Relaxed structures from a DFT study of Mn on Ga's site at the threading mixed (a+c) dislocation in GaN (P63mc)

They can include metastable forms and reference structures, such as a clean host or a free molecule. Learned potentials proposed many of the starting structures, and made any amorphous part.

The defect in the dipole's cell (Ga335MnN336, charge +1, net moment 3 μB), relaxed in r2SCAN:
672
Lattice="19.2073 -19.3712 2.4399 18.9034 19.3712 -3.2153 0 0 10.3674" pbc="T T T"
N 16.951 12.001 -1.871
N 21.712 9.215 -1.773
N 20.169 11.986 -1.76
N 23.337 11.994 -1.793
N 15.47 14.859 -1.819
N 18.724 14.772 -1.665
Ga 13.678 10.165 -1.556
N 21.92 14.762 -1.64
Ga 28.056 7.439 -1.483
N 17.447 17.578 -1.454
Ga 26.455 10.159 -1.363
N 20.626 17.537 -1.439
Ga 16.893 10.121 -1.279
Ga 15.336 12.954 -1.324
Ga 24.916 7.427 -1.189
Ga 23.301 10.159 -1.176
Ga 24.94 12.913 -1.185
Ga 26.629 4.726 -1.105
Ga 18.548 7.352 -1.141
Ga 21.759 7.389 -1.081
Ga 20.115 10.134 -1.149
Ga 18.573 12.901 -1.133
Ga 21.775 12.907 -1.092
Ga 17.154 15.702 -1.008
Ga 20.338 4.614 -0.909
Ga 23.516 4.649 -0.93
Ga 20.36 15.672 -0.944
Ga 28.572 2.088 -0.794
Ga 32.193 1.269 -0.675
Ga 25.451 1.914 -0.688
Ga 19.085 18.452 -0.721
Ga 35.334 0.972 -0.647
Ga 19.14 1.822 -0.621
Ga 22.298 1.866 -0.627
Ga 30.312 -0.521 -0.531
Ga 21.057 -0.929 -0.293
Ga 24.216 -0.89 -0.32
Ga 27.355 -0.809 -0.34
N 7.077 4.641 -0.284
N 32.493 4.739 -0.339
Ga 12.849 0.538 -0.129
Ga 34.153 3.789 -0.128
N 10.352 4.576 -0.115
N 8.861 7.397 -0.066
Ga 26.211 -3.636 0.021
Ga 9.881 0.841 0.028
Ga 3.566 0.918 0.044
Ga 6.73 0.912 0.034
N 31.315 -4.384 0.118
N 10.523 10.21 0.095
Ga 29.485 -3.566 0.235
N 12.119 7.326 0.217
Ga 16.792 -3.801 0.318
Ga 5.442 3.695 0.258
Ga 8.653 3.664 0.327
N 13.716 4.41 0.4
N 29.724 4.698 0.377
Ga 7.209 6.469 0.45
N 13.722 10.183 0.417
N 28.015 7.431 0.455
Ga 11.926 3.575 0.554
Ga 10.428 6.413 0.636
N 15.33 7.285 0.589
N 26.419 10.168 0.581
N 15.373 12.976 0.644
Ga 31.275 -6.292 0.722
N 12.202 -4.773 0.727
N 16.917 10.126 0.687
Ga 15.398 -6.588 0.837
Mn 31.248 3.708 0.767
N 26.633 4.684 0.838
N 18.568 7.331 0.823
N 24.907 7.411 0.758
N 20.117 10.135 0.808
N 23.284 10.163 0.774
N 18.573 12.919 0.827
N 24.898 12.939 0.764
N 10.643 -7.441 0.889
N 17.133 4.504 0.929
Ga 29.647 6.56 0.909
N 21.767 7.373 0.873
Ga 12.082 9.205 0.863
N 21.751 12.927 0.862
N 33.473 -1.622 0.982
N 23.539 4.621 1.022
Ga 13.673 6.288 1.015
N 17.132 15.731 0.952
N 20.323 15.704 1.013
Ga 13.845 -9.269 1.08
N 20.37 4.581 1.051
Ga 28.031 9.255 1.069
Ga 13.697 12.054 1.068
N 7.552 -7.393 1.24
Ga 13.845 -4.063 1.188
Ga 33.114 -3.527 1.229
N 28.614 1.987 1.16
Ga 15.278 9.174 1.186
N 19.04 18.493 1.232
Ga 12.275 -6.583 1.338
N 9.224 -4.668 1.266
N 35.325 1.04 1.317
N 32.124 1.55 1.26
N 19.17 1.778 1.338
N 22.332 1.833 1.33
N 25.487 1.874 1.272
Ga 26.516 6.531 1.336
Ga 24.883 9.248 1.348
Ga 16.934 11.983 1.345
N 30.308 -0.56 1.407
N 16.013 1.633 1.353
Ga 28.218 3.821 1.446
Ga 16.954 6.4 1.404
Ga 18.511 9.2 1.402
Ga 23.341 11.991 1.44
Ga 15.452 14.803 1.391
Ga 10.695 -9.24 1.511
N 6.158 -4.61 1.493
Ga 23.376 6.48 1.527
Ga 21.719 9.226 1.457
Ga 20.158 11.977 1.466
N 11.2 -1.986 1.561
N 24.247 -0.925 1.636
N 27.379 -0.856 1.613
Ga 15.612 3.506 1.59
Ga 20.192 6.451 1.551
Ga 18.704 14.745 1.556
Ga 21.903 14.745 1.589
N 8.056 -1.851 1.68
N 14.762 -1.369 1.703
N 17.905 -1.061 1.724
N 21.084 -0.967 1.665
Ga 35.147 -0.849 1.733
Ga 18.814 3.651 1.747
Ga 25.148 3.736 1.693
Ga 9.164 -6.505 1.782
Ga 10.829 -3.824 1.849
N 4.893 -1.833 1.754
N 12.833 0.568 1.801
Ga 22.003 3.699 1.774
N 34.139 3.884 1.814
Ga 17.431 17.533 1.772
Ga 20.602 17.511 1.789
N 23.035 -3.713 1.945
Ga 32.115 -0.583 1.867
N 19.875 -3.754 2.021
N 26.242 -3.676 1.983
N 3.588 0.942 1.999
N 6.754 0.939 1.989
N 9.896 0.882 1.979
Ga 27.115 1.021 1.999
Ga 30.244 1.326 1.992
N 23.064 -14.725 2.119
Ga 7.765 -3.71 2.132
Ga 17.67 0.827 2.105
Ga 20.803 0.908 2.081
Ga 23.958 0.949 2.051
Ga 33.838 2.031 2.116
N 19.891 -14.722 2.187
N 24.826 -11.969 2.249
N 21.623 -6.489 2.189
N 24.817 -6.46 2.17
Ga 4.63 -3.693 2.249
N 29.505 -3.562 2.179
Ga 14.654 0.575 2.248
N 5.467 3.719 2.216
N 21.626 -11.981 2.268
N 23.268 -9.226 2.259
N 26.487 -9.198 2.317
N 28.058 -6.4 2.32
N 16.771 -3.886 2.255
N 8.684 3.699 2.29
N 16.765 -14.656 2.382
N 18.468 -11.971 2.433
N 20.091 -9.249 2.36
N 18.471 -6.543 2.374
Ga 19.555 -1.887 2.44
Ga 22.716 -1.843 2.385
Ga 25.877 -1.798 2.377
Ga 29.033 -1.688 2.351
Ga 12.876 -1.399 2.404
Ga 9.704 -1.004 2.382
Ga 6.519 -0.931 2.446
N 7.232 6.489 2.41
Ga 19.606 -18.452 2.515
Ga 16.391 -2.038 2.533
Ga 3.347 -0.925 2.482
N 11.96 3.597 2.513
N 31.016 3.942 2.506
N 16.93 -9.265 2.623
N 10.464 6.432 2.603
Ga 21.472 -15.685 2.718
N 31.342 -6.289 2.7
Ga 21.492 -4.625 2.689
Ga 24.667 -4.587 2.666
Ga 11.562 1.7 2.711
Ga 2.042 1.847 2.726
Ga 5.211 1.85 2.706
Ga 8.384 1.817 2.721
Ga 18.33 -15.676 2.83
Ga 23.222 -12.908 2.849
N 15.313 -11.956 2.763
Ga 23.237 -7.373 2.843
N 15.339 -6.564 2.775
Ga 27.923 -4.502 2.791
N 29.542 6.571 2.846
N 12.117 9.2 2.835
Ga 20.06 -12.919 2.939
Ga 21.696 -10.154 2.937
Ga 24.874 -10.127 2.909
Ga 26.441 -7.329 2.897
Ga 18.388 -4.687 2.859
Ga 7.099 4.614 2.937
Ga 32.714 4.746 2.859
Ga 28.084 -10.113 3.033
N 13.784 -9.244 3.019
Ga 20.088 -7.411 2.951
N 13.727 -3.784 3.006
N 13.735 6.299 2.993
N 27.969 9.249 3.012
N 13.718 12.068 3.041
Ga 18.551 -10.163 3.12
Ga 29.678 -7.274 3.136
Ga 10.359 4.532 3.097
Ga 16.933 -12.882 3.18
N 12.202 -11.9 3.219
Ga 16.966 -7.445 3.237
N 33.114 -3.515 3.185
Ga 8.851 7.38 3.15
N 15.308 9.173 3.158
N 12.213 -6.531 3.278
Ga 15.318 -4.724 3.331
N 26.454 6.49 3.281
N 24.853 9.232 3.295
Ga 10.489 10.194 3.307
N 16.953 11.997 3.312
Ga 31.372 -4.433 3.358
N 28.105 3.754 3.374
N 16.98 6.38 3.37
Ga 12.08 7.299 3.426
N 18.524 9.196 3.364
N 21.711 9.215 3.41
N 20.169 11.985 3.423
N 23.337 11.994 3.391
N 15.475 14.847 3.363
Ga 15.406 -10.154 3.452
N 10.639 -9.213 3.451
N 15.541 3.52 3.526
N 20.182 6.427 3.508
N 23.341 6.448 3.478
N 18.726 14.77 3.519
N 21.921 14.762 3.543
Ga 13.802 -12.841 3.603
N 25.076 3.682 3.641
Ga 13.757 4.419 3.638
Ga 29.64 4.829 3.588
Ga 13.678 10.163 3.628
Ga 13.839 -7.445 3.675
N 9.105 -6.467 3.725
N 35.105 -0.811 3.682
N 18.771 3.621 3.705
N 21.951 3.655 3.728
Ga 28.034 7.472 3.705
N 20.627 17.535 3.745
N 17.449 17.572 3.73
N 10.734 -3.742 3.784
N 32.086 -0.538 3.787
Ga 15.296 7.29 3.799
Ga 26.448 10.169 3.82
Ga 12.267 -10.109 3.883
N 30.295 1.409 3.927
Ga 16.893 10.119 3.905
Ga 15.339 12.948 3.859
Ga 12.349 -4.728 3.973
N 20.754 0.859 4.034
N 23.907 0.897 4.006
N 27.089 0.984 3.956
Ga 18.547 7.351 4.043
Ga 24.911 7.428 3.994
Ga 20.115 10.134 4.034
Ga 23.299 10.16 4.007
Ga 24.938 12.917 3.999
Ga 10.708 -7.418 4.133
N 7.699 -3.662 4.077
N 17.623 0.787 4.055
N 33.836 2.099 4.058
Ga 17.084 4.555 4.141
Ga 26.611 4.723 4.085
Ga 21.757 7.389 4.103
Ga 18.574 12.899 4.051
Ga 21.774 12.907 4.092
N 4.579 -3.656 4.201
Ga 33.463 -1.722 4.2
N 14.617 0.547 4.181
Ga 17.155 15.697 4.175
Ga 20.36 15.671 4.24
N 22.668 -1.892 4.339
N 25.836 -1.846 4.332
N 28.98 -1.736 4.297
N 12.823 -1.327 4.34
N 9.645 -0.953 4.341
Ga 20.336 4.613 4.274
Ga 23.509 4.649 4.255
N 19.506 -1.94 4.395
N 3.295 -0.884 4.436
N 6.461 -0.886 4.402
Ga 28.581 2.108 4.407
N 19.617 -18.419 4.472
Ga 7.58 -7.394 4.478
Ga 9.253 -4.692 4.51
N 16.39 -2.115 4.484
Ga 35.338 0.976 4.539
Ga 25.452 1.915 4.501
Ga 19.084 18.451 4.461
N 21.445 -4.664 4.642
N 24.645 -4.618 4.626
Ga 32.205 1.278 4.558
Ga 15.987 1.71 4.575
Ga 19.14 1.822 4.563
Ga 22.299 1.866 4.558
N 21.49 -15.661 4.671
Ga 6.153 -4.626 4.728
Ga 30.314 -0.494 4.686
N 11.499 1.783 4.67
N 1.993 1.887 4.679
N 5.165 1.89 4.66
N 8.343 1.865 4.677
N 18.336 -15.64 4.779
N 23.231 -12.891 4.803
N 23.22 -7.387 4.797
N 18.314 -4.741 4.804
N 27.924 -4.542 4.762
Ga 11.148 -2.072 4.794
Ga 27.356 -0.806 4.845
N 32.561 4.772 4.791
N 20.054 -12.902 4.888
N 21.683 -10.151 4.887
N 24.881 -10.122 4.867
N 20.045 -7.43 4.898
N 26.449 -7.341 4.861
Ga 8.025 -1.884 4.906
Ga 14.734 -1.286 4.94
Ga 17.883 -0.998 4.945
Ga 21.058 -0.928 4.891
Ga 24.218 -0.891 4.864
N 7.078 4.641 4.899
N 28.11 -10.111 4.999
Ga 4.866 -1.856 4.982
N 16.909 -12.856 5.121
N 18.518 -10.16 5.064
N 29.717 -7.285 5.109
Ga 12.849 0.538 5.055
Ga 34.175 3.789 5.059
N 10.352 4.576 5.068
N 8.861 7.398 5.117
Ga 18.087 -17.502 5.234
N 16.901 -7.469 5.18
Ga 23.01 -3.68 5.172
Ga 26.213 -3.634 5.206
Ga 9.881 0.84 5.211
Ga 3.567 0.917 5.228
Ga 6.731 0.911 5.218
Ga 23.105 -14.752 5.348
N 15.202 -4.811 5.269
N 31.318 -4.39 5.302
Ga 19.862 -3.712 5.254
N 10.524 10.211 5.279
Ga 19.954 -14.755 5.421
N 15.358 -10.153 5.393
Ga 21.624 -6.462 5.421
Ga 24.8 -6.433 5.396
Ga 29.495 -3.568 5.426
Ga 5.443 3.695 5.442
N 12.119 7.326 5.4
N 13.76 -12.813 5.543
Ga 21.662 -11.991 5.5
Ga 24.839 -11.978 5.475
Ga 23.276 -9.216 5.489
Ga 26.474 -9.192 5.539
Ga 28.022 -6.381 5.539
Ga 16.793 -3.799 5.501
Ga 8.653 3.664 5.511
N 29.562 4.811 5.502
Ga 16.869 -14.698 5.623
Ga 20.122 -9.237 5.596
N 13.766 -7.476 5.615
Ga 18.497 -6.509 5.614
N 13.716 4.409 5.584
Ga 7.21 6.469 5.634
N 27.992 7.469 5.646
N 13.722 10.183 5.601
Ga 18.531 -11.983 5.671
Ga 11.926 3.575 5.738
N 12.204 -10.126 5.823
Ga 10.428 6.413 5.82
N 15.33 7.285 5.773
N 26.409 10.181 5.765
N 15.374 12.973 5.828
Ga 16.988 -9.262 5.863
Ga 31.276 -6.295 5.907
N 12.203 -4.769 5.911
Ga 31.202 4.079 5.908
N 24.896 7.418 5.94
N 16.917 10.126 5.871
N 24.895 12.945 5.948
Ga 15.41 -11.957 5.998
Ga 15.399 -6.583 6.02
N 26.606 4.691 6.027
N 18.567 7.331 6.007
Ga 12.082 9.206 6.046
N 20.116 10.135 5.992
N 23.28 10.166 5.958
N 18.572 12.918 6.011
N 21.75 12.928 6.046
N 10.642 -7.433 6.072
N 17.132 4.504 6.112
Ga 29.616 6.617 6.12
N 21.763 7.375 6.057
N 17.133 15.728 6.136
N 33.471 -1.652 6.16
N 20.367 4.581 6.235
N 23.529 4.622 6.206
Ga 13.673 6.289 6.198
N 20.323 15.704 6.196
Ga 13.847 -9.26 6.263
Ga 28.021 9.28 6.262
Ga 13.697 12.055 6.252
N 7.55 -7.387 6.422
Ga 13.846 -4.058 6.371
Ga 33.122 -3.537 6.413
N 28.642 2.028 6.354
Ga 15.277 9.174 6.37
N 19.039 18.493 6.415
Ga 12.274 -11.909 6.469
Ga 12.276 -6.579 6.522
N 9.224 -4.665 6.45
N 35.353 1.029 6.497
N 32.231 1.345 6.49
N 16.013 1.633 6.537
N 19.17 1.778 6.522
N 22.334 1.833 6.515
N 25.494 1.877 6.457
Ga 26.503 6.539 6.519
Ga 24.879 9.252 6.533
Ga 16.934 11.982 6.529
N 30.289 -0.517 6.606
Ga 28.205 3.857 6.643
Ga 16.953 6.4 6.587
Ga 18.51 9.2 6.586
Ga 21.717 9.226 6.641
Ga 20.157 11.977 6.65
Ga 23.339 11.993 6.624
Ga 15.453 14.8 6.575
Ga 10.691 -9.23 6.694
N 6.158 -4.608 6.676
N 11.199 -1.985 6.745
Ga 20.19 6.451 6.735
Ga 23.372 6.482 6.712
Ga 18.704 14.744 6.74
N 21.084 -0.967 6.848
N 24.246 -0.925 6.819
N 27.373 -0.85 6.793
Ga 15.611 3.506 6.774
Ga 21.903 14.746 6.772
N 4.893 -1.833 6.937
N 8.056 -1.85 6.863
N 14.762 -1.37 6.887
N 17.905 -1.061 6.907
Ga 35.141 -0.857 6.908
Ga 18.812 3.651 6.931
Ga 25.137 3.736 6.879
Ga 9.162 -6.501 6.966
Ga 10.829 -3.822 7.033
Ga 32.11 -0.579 7.043
N 12.833 0.569 6.985
Ga 21.998 3.698 6.958
N 34.144 3.867 6.99
Ga 17.431 17.533 6.952
Ga 20.602 17.512 6.972
N 23.035 -3.713 7.129
N 18.04 -17.456 7.186
N 19.876 -3.753 7.205
N 26.243 -3.672 7.167
N 3.591 0.942 7.183
N 6.755 0.939 7.172
N 9.896 0.882 7.163
Ga 23.965 0.949 7.234
Ga 27.145 1.033 7.169
Ga 30.351 1.484 7.202
N 23.067 -14.725 7.302
Ga 7.764 -3.708 7.315
Ga 17.671 0.827 7.289
Ga 20.805 0.908 7.265
Ga 33.855 2.014 7.291
N 19.897 -14.721 7.37
N 24.827 -11.968 7.432
N 23.27 -9.225 7.443
N 21.624 -6.488 7.372
N 24.818 -6.459 7.353
N 16.772 -3.885 7.439
Ga 4.629 -3.692 7.433
N 29.509 -3.554 7.366
Ga 14.654 0.575 7.432
N 5.467 3.72 7.4
N 21.629 -11.981 7.451
N 20.093 -9.247 7.543
N 26.488 -9.196 7.501
N 28.059 -6.396 7.504
Ga 29.038 -1.667 7.523
N 8.684 3.699 7.474
N 16.782 -14.653 7.564
N 18.474 -11.968 7.616
N 18.474 -6.541 7.557
Ga 19.555 -1.887 7.624
Ga 22.716 -1.842 7.568
Ga 25.878 -1.792 7.561
Ga 12.876 -1.397 7.587
Ga 9.704 -1.003 7.566
Ga 6.519 -0.931 7.63
N 7.232 6.489 7.594
Ga 19.607 -18.452 7.699
Ga 16.391 -2.038 7.717
Ga 3.347 -0.924 7.665
N 11.96 3.597 7.697
N 31.091 3.724 7.715
N 16.936 -9.259 7.806
Ga 24.669 -4.585 7.849
N 10.464 6.432 7.787
Ga 21.476 -15.685 7.902
N 15.333 -11.94 7.942
N 31.342 -6.288 7.885
Ga 21.492 -4.624 7.873
Ga 11.563 1.7 7.895
Ga 2.045 1.846 7.909
Ga 8.384 1.818 7.904
Ga 5.212 1.85 7.889
Ga 18.34 -15.675 8.017
Ga 23.224 -12.908 8.033
Ga 23.238 -7.372 8.026
N 15.341 -6.562 7.958
Ga 18.389 -4.685 8.043
Ga 27.926 -4.496 7.974
N 12.118 9.201 8.019
Ga 20.064 -12.918 8.123
Ga 21.698 -10.154 8.12
Ga 24.875 -10.126 8.092
Ga 20.089 -7.41 8.135
Ga 26.442 -7.327 8.081
Ga 7.099 4.614 8.121
Ga 32.685 4.671 8.072
N 29.565 6.507 8.059
Ga 28.085 -10.113 8.217
N 13.789 -9.24 8.203
N 13.728 -3.783 8.19
N 13.736 6.3 8.176
N 27.977 9.231 8.202
N 13.717 12.072 8.225
Ga 18.554 -10.161 8.303
Ga 29.678 -7.272 8.319
Ga 10.359 4.532 8.281
Ga 8.851 7.38 8.334
N 15.308 9.174 8.342
Ga 16.943 -12.881 8.364
N 12.207 -11.897 8.41
Ga 16.969 -7.441 8.421
N 33.118 -3.523 8.373
N 12.214 -6.529 8.461
Ga 15.319 -4.722 8.514
Ga 31.369 -4.427 8.538
N 26.455 6.489 8.461
N 18.524 9.197 8.548
N 24.854 9.231 8.479
Ga 10.489 10.194 8.491
Ga 15.415 -10.143 8.639
N 10.638 -9.208 8.635
N 28.145 3.776 8.591
N 16.98 6.38 8.554
Ga 12.08 7.299 8.61
N 15.542 3.52 8.709
N 20.183 6.427 8.692
N 23.344 6.448 8.663
Ga 13.835 -12.805 8.789
N 25.087 3.685 8.827
Ga 13.757 4.419 8.822
Ga 29.786 4.715 8.764
Ga 13.841 -7.442 8.859
N 9.105 -6.465 8.909
N 35.103 -0.815 8.861
N 18.772 3.621 8.889
N 21.955 3.656 8.913
N 10.735 -3.74 8.968
N 32.081 -0.564 8.983
Ga 15.296 7.291 8.983
Ga 12.269 -10.101 9.066
N 27.079 0.977 9.129
N 30.274 1.354 9.14
Ga 12.35 -4.726 9.157
N 17.623 0.787 9.238
N 20.753 0.859 9.218
N 23.905 0.897 9.189
N 33.84 2.09 9.241
Ga 10.709 -7.413 9.317
N 7.699 -3.66 9.261
Ga 17.085 4.555 9.325
N 4.578 -3.654 9.385
Ga 33.466 -1.73 9.377
N 14.617 0.547 9.365
N 22.667 -1.893 9.523
N 25.832 -1.847 9.517
N 28.967 -1.756 9.482
N 12.823 -1.326 9.523
N 9.645 -0.952 9.525
N 19.505 -1.941 9.579
N 3.294 -0.883 9.62
N 6.46 -0.885 9.586
N 19.626 -18.421 9.655
Ga 7.576 -7.385 9.664
Ga 9.253 -4.69 9.694
N 16.389 -2.116 9.668
N 21.443 -4.665 9.825
N 24.643 -4.619 9.809
Ga 15.987 1.71 9.759
N 5.165 1.89 9.844
N 21.491 -15.661 9.856
Ga 6.152 -4.623 9.912
N 27.919 -4.547 9.944
N 11.499 1.783 9.853
N 1.992 1.887 9.863
N 8.343 1.866 9.861
N 18.34 -15.644 9.966
N 23.231 -12.891 9.987
N 23.219 -7.387 9.981
N 26.447 -7.342 10.045
N 18.312 -4.744 9.988
Ga 11.148 -2.071 9.978
N 20.054 -12.903 10.072
N 21.682 -10.152 10.071
N 24.88 -10.122 10.05
N 20.044 -7.431 10.082
Ga 8.024 -1.883 10.09
Ga 14.733 -1.286 10.124
Ga 17.883 -0.999 10.129
N 18.516 -10.163 10.248
N 28.11 -10.111 10.183
Ga 4.866 -1.855 10.166
N 16.909 -12.863 10.305
N 29.717 -7.284 10.293
Ga 18.095 -17.507 10.417
N 16.899 -7.475 10.364
Ga 19.861 -3.713 10.437
Ga 23.009 -3.68 10.355
Ga 23.106 -14.752 10.531
N 15.201 -4.815 10.452
Ga 19.954 -14.756 10.605
N 15.355 -10.168 10.58
Ga 21.623 -6.463 10.605
Ga 24.8 -6.434 10.579
N 13.764 -12.863 10.733
Ga 21.661 -11.991 10.684
Ga 24.839 -11.978 10.658
Ga 23.275 -9.216 10.673
Ga 26.474 -9.193 10.723
Ga 28.021 -6.383 10.722
Ga 16.861 -14.707 10.803
Ga 20.12 -9.239 10.78
N 13.765 -7.483 10.799
Ga 18.494 -6.512 10.798
Ga 18.528 -11.986 10.855
N 12.205 -10.144 11.005
Ga 16.984 -9.27 11.048
Ga 15.402 -11.978 11.187
Ga 12.283 -11.931 11.65
N 18.038 -17.458 12.372
